Relaxed point defects in VW2C3 (P63/mmc)

Each is one defect in a periodic cell, named by the atoms that it adds and removes. Nearby atoms may have rearranged, and its site needn't be the most stable one. Unless it was free, the lattice is the bulk crystal's, which may come from another functional.

One interstitial H atom (C24HV8W16, net moment 0.4 μB), relaxed in r2SCAN with the lattice free:
49
Lattice="2.9509 5.111 0 2.9509 -5.111 0 0 0 -15.834" pbc="T T T"
C 2.953 -3.379 -14.615
C 1.485 -0.836 -14.615
C 4.422 -0.836 -14.615
C 2.953 1.724 -14.633
W 2.953 -1.684 -13.282
W 1.515 0.893 -13.285
W 4.391 0.893 -13.285
W 2.953 3.384 -13.285
H 2.953 -5.091 -12.971
C 2.953 -3.359 -11.861
C 1.502 -0.846 -11.861
C 4.404 -0.846 -11.861
C 2.953 1.724 -11.867
W 2.953 -1.684 -10.457
W 1.476 0.871 -10.463
W 4.431 0.871 -10.463
W 2.953 3.43 -10.463
C 2.953 -3.391 -9.143
C 1.475 -0.83 -9.143
C 4.432 -0.83 -9.143
C 2.953 1.724 -9.146
V 2.953 -5.091 -7.907
V 1.477 -2.536 -7.916
V 4.429 -2.536 -7.916
V 2.953 0.021 -7.916
C 2.953 -1.684 -6.693
C 1.479 0.872 -6.692
C 4.428 0.872 -6.692
C 2.953 3.426 -6.692
W 2.953 -3.387 -5.376
W 1.478 -0.832 -5.376
W 4.428 -0.832 -5.376
W 2.953 1.724 -5.375
C 2.953 -1.684 -3.971
C 1.477 0.872 -3.971
C 4.429 0.872 -3.971
C 2.953 3.428 -3.971
W 2.953 -3.389 -2.566
W 1.476 -0.831 -2.566
W 4.43 -0.831 -2.566
W 2.953 1.724 -2.565
C 2.953 -1.684 -1.254
C 1.478 0.872 -1.249
C 4.428 0.872 -1.249
C 2.953 3.427 -1.249
V 2.953 -5.091 -0.018
V 1.48 -2.534 -0.04
V 4.426 -2.534 -0.04
V 2.953 0.017 -0.04
